Relaxed structures: Fm-3m ScN(100) on P63mc CdSe(10-10)

6 cells of ScN(100) on 2 of CdSe(10-10), with [001] along [1-210]; the film is strained by +4.3% and −3.9% in the plane and +0.4% along its normal. The learned potential PET-MAD placed the film on the substrate, for up to three pairs of terminations. DFT then relaxed up to 6 Å on each side of the interface, with the rest of the substrate held and the rest of the film rigid, and the same atoms of each slab alone.

The interface (24 Cd, 60 N, 60 Sc and 24 Se atoms), relaxed in r2SCAN+rVV10:
168
Lattice="4.3285 0 0 0 14.0974 0 0 0 56" pbc="T T F"
Se 2.163 4.154 6.59
Se 2.163 11.203 6.59
Cd 2.167 6.536 7.427
Cd 2.167 13.584 7.427
Cd 0 3.524 7.938
Cd 0 10.572 7.938
Se 0.001 0.805 8.058
Se 0.001 7.853 8.058
Se 4.328 4.354 10.492
Se 4.328 11.402 10.492
Cd 0.001 7.003 10.577
Cd 0.001 14.052 10.577
Se 2.164 0.87 11.77
Cd 2.164 3.523 11.77
Se 2.164 7.919 11.77
Cd 2.164 10.571 11.77
Se 2.164 4.394 14.269
Cd 2.164 7.047 14.269
Se 2.164 11.443 14.269
Cd 2.164 14.096 14.269
Se 0 0.87 15.518
Cd 0 3.523 15.518
Se 0 7.919 15.518
Cd 0 10.571 15.518
Se 0 4.394 18.017
Cd 0 7.047 18.017
Se 0 11.443 18.017
Cd 0 14.096 18.017
Se 2.164 0.87 19.267
Cd 2.164 3.523 19.267
Se 2.164 7.919 19.267
Cd 2.164 10.571 19.267
Se 2.164 4.394 21.766
Cd 2.164 7.047 21.766
Se 2.164 11.443 21.766
Cd 2.164 14.096 21.766
Se 4.31 0.922 22.919
Se 0.017 7.969 22.92
Cd 4.321 3.57 23.07
Cd 0.007 10.616 23.069
Cd 4.122 0.053 25.382
Cd 0.174 7.099 25.384
Se 3.782 4.497 25.541
Se 0.504 11.546 25.544
Se 1.923 0.919 26.563
Se 2.372 7.971 26.558
Cd 1.502 3.521 26.785
Cd 2.78 10.574 26.786
N 1.124 3.726 29.125
N 3.145 10.777 29.125
Sc 1.087 1.356 29.25
Sc 3.182 8.401 29.247
Sc 3.28 3.769 29.324
Sc 1.067 6.147 29.279
Sc 0.989 10.82 29.321
Sc 3.201 13.198 29.278
N 3.295 1.377 29.391
N 3.244 6.035 29.357
N 0.974 8.422 29.388
N 1.024 13.085 29.356
N 1.08 1.411 31.512
Sc 3.234 1.392 31.494
Sc 1.081 3.732 31.524
N 3.244 3.742 31.467
N 1.063 6.07 31.488
Sc 3.224 6.093 31.493
Sc 1.034 8.441 31.492
N 3.188 8.46 31.511
N 1.024 10.791 31.465
Sc 3.187 10.78 31.522
Sc 1.044 13.142 31.493
N 3.205 13.12 31.488
Sc 1.059 1.382 33.739
N 1.063 3.741 33.717
Sc 1.055 6.098 33.74
Sc 3.209 8.431 33.738
N 3.205 10.79 33.716
Sc 3.213 13.145 33.74
N 3.227 1.39 33.766
Sc 3.227 3.74 33.755
N 3.22 6.082 33.754
N 1.041 8.438 33.765
Sc 1.041 10.789 33.754
N 1.048 13.131 33.754
N 1.052 1.39 35.984
Sc 3.216 1.39 35.984
Sc 1.052 3.739 35.984
N 3.216 3.739 35.984
N 1.052 6.089 35.984
Sc 3.216 6.089 35.984
Sc 1.052 8.438 35.984
N 3.216 8.438 35.984
N 1.052 10.788 35.984
Sc 3.216 10.788 35.984
Sc 1.052 13.138 35.984
N 3.216 13.138 35.984
Sc 1.052 1.39 38.244
N 3.216 1.39 38.244
N 1.052 3.739 38.244
Sc 3.216 3.739 38.244
Sc 1.052 6.089 38.244
N 3.216 6.089 38.244
N 1.052 8.438 38.244
Sc 3.216 8.438 38.244
Sc 1.052 10.788 38.244
N 3.216 10.788 38.244
N 1.052 13.138 38.244
Sc 3.216 13.138 38.244
N 1.052 1.39 40.504
Sc 3.216 1.39 40.504
Sc 1.052 3.739 40.504
N 3.216 3.739 40.504
N 1.052 6.089 40.504
Sc 3.216 6.089 40.504
Sc 1.052 8.438 40.504
N 3.216 8.438 40.504
N 1.052 10.788 40.504
Sc 3.216 10.788 40.504
Sc 1.052 13.138 40.504
N 3.216 13.138 40.504
Sc 1.052 1.39 42.764
N 3.216 1.39 42.764
N 1.052 3.739 42.764
Sc 3.216 3.739 42.764
Sc 1.052 6.089 42.764
N 3.216 6.089 42.764
N 1.052 8.438 42.764
Sc 3.216 8.438 42.764
Sc 1.052 10.788 42.764
N 3.216 10.788 42.764
N 1.052 13.138 42.764
Sc 3.216 13.138 42.764
N 1.052 1.39 45.025
Sc 3.216 1.39 45.025
Sc 1.052 3.739 45.025
N 3.216 3.739 45.025
N 1.052 6.089 45.025
Sc 3.216 6.089 45.025
Sc 1.052 8.438 45.025
N 3.216 8.438 45.025
N 1.052 10.788 45.025
Sc 3.216 10.788 45.025
Sc 1.052 13.138 45.025
N 3.216 13.138 45.025
Sc 1.053 1.393 47.245
Sc 3.217 3.743 47.245
Sc 1.053 6.092 47.245
Sc 3.217 8.442 47.245
Sc 1.053 10.791 47.245
Sc 3.217 13.141 47.245
N 3.217 1.387 47.262
N 1.052 3.737 47.262
N 3.217 6.087 47.262
N 1.052 8.436 47.262
N 3.217 10.786 47.262
N 1.052 13.135 47.262
N 1.053 1.389 49.449
Sc 3.217 1.389 49.422
Sc 1.053 3.738 49.422
N 3.217 3.738 49.449
N 1.053 6.088 49.449
Sc 3.217 6.088 49.422
Sc 1.053 8.437 49.422
N 3.217 8.437 49.449
N 1.053 10.787 49.449
Sc 3.217 10.787 49.422
Sc 1.053 13.136 49.422
N 3.217 13.136 49.449

The strained slab of Fm-3m ScN(100) alone (60 N and 60 Sc atoms), relaxed in r2SCAN+rVV10:
120
Lattice="4.3285 0 0 0 14.0974 0 0 0 33.6" pbc="T T F"
Sc 1.047 1.369 6.726
N 3.211 1.429 6.721
Sc 3.211 3.719 6.726
N 1.047 3.779 6.721
Sc 1.047 6.068 6.726
N 3.211 6.128 6.721
Sc 3.212 8.418 6.726
N 1.047 8.478 6.721
Sc 1.047 10.767 6.726
N 3.211 10.827 6.721
Sc 3.212 13.117 6.726
N 1.047 13.178 6.721
N 1.047 1.389 8.901
Sc 3.211 1.392 8.908
Sc 1.047 3.741 8.908
N 3.211 3.738 8.901
N 1.047 6.088 8.901
Sc 3.211 6.091 8.908
Sc 1.047 8.44 8.909
N 3.211 8.437 8.901
N 1.047 10.787 8.901
Sc 3.211 10.79 8.908
Sc 1.047 13.14 8.908
N 3.211 13.137 8.901
Sc 1.047 1.388 11.153
N 3.211 1.396 11.154
N 1.047 3.746 11.154
Sc 3.211 3.738 11.153
Sc 1.047 6.087 11.153
N 3.211 6.095 11.154
N 1.047 8.445 11.154
Sc 3.211 8.437 11.154
Sc 1.047 10.787 11.153
N 3.211 10.794 11.154
N 1.047 13.144 11.154
Sc 3.211 13.136 11.153
N 1.047 1.392 13.391
Sc 3.211 1.392 13.391
Sc 1.047 3.741 13.391
N 3.211 3.741 13.391
N 1.047 6.091 13.391
Sc 3.211 6.091 13.391
Sc 1.047 8.441 13.391
N 3.211 8.441 13.391
N 1.047 10.79 13.391
Sc 3.211 10.79 13.391
Sc 1.047 13.14 13.391
N 3.211 13.14 13.391
Sc 1.047 1.392 15.651
N 3.211 1.392 15.651
N 1.047 3.741 15.651
Sc 3.211 3.741 15.651
Sc 1.047 6.091 15.651
N 3.211 6.091 15.651
N 1.047 8.441 15.651
Sc 3.211 8.441 15.651
Sc 1.047 10.79 15.651
N 3.211 10.79 15.651
N 1.047 13.14 15.651
Sc 3.211 13.14 15.651
N 1.047 1.392 17.911
Sc 3.211 1.392 17.911
Sc 1.047 3.741 17.911
N 3.211 3.741 17.911
N 1.047 6.091 17.911
Sc 3.211 6.091 17.911
Sc 1.047 8.441 17.911
N 3.211 8.441 17.911
N 1.047 10.79 17.911
Sc 3.211 10.79 17.911
Sc 1.047 13.14 17.911
N 3.211 13.14 17.911
Sc 1.047 1.392 20.171
N 3.211 1.392 20.171
N 1.047 3.741 20.171
Sc 3.211 3.741 20.171
Sc 1.047 6.091 20.171
N 3.211 6.091 20.171
N 1.047 8.441 20.171
Sc 3.211 8.441 20.171
Sc 1.047 10.79 20.171
N 3.211 10.79 20.171
N 1.047 13.14 20.171
Sc 3.211 13.14 20.171
N 1.047 1.392 22.431
Sc 3.211 1.392 22.431
Sc 1.047 3.741 22.431
N 3.211 3.741 22.431
N 1.047 6.091 22.431
Sc 3.211 6.091 22.431
Sc 1.047 8.441 22.431
N 3.211 8.441 22.431
N 1.047 10.79 22.431
Sc 3.211 10.79 22.431
Sc 1.047 13.14 22.431
N 3.211 13.14 22.431
Sc 1.048 1.395 24.651
N 3.212 1.39 24.668
N 1.048 3.739 24.668
Sc 3.213 3.745 24.651
Sc 1.048 6.094 24.651
N 3.212 6.089 24.668
N 1.048 8.438 24.668
Sc 3.213 8.444 24.651
Sc 1.048 10.793 24.651
N 3.212 10.788 24.668
N 1.048 13.137 24.668
Sc 3.213 13.143 24.651
Sc 3.212 1.391 26.829
Sc 1.048 3.74 26.829
Sc 3.212 6.09 26.829
Sc 1.048 8.44 26.829
Sc 3.212 10.789 26.829
Sc 1.048 13.139 26.829
N 1.048 1.391 26.855
N 3.212 3.74 26.855
N 1.048 6.09 26.855
N 3.212 8.439 26.855
N 1.048 10.789 26.855
N 3.212 13.139 26.855
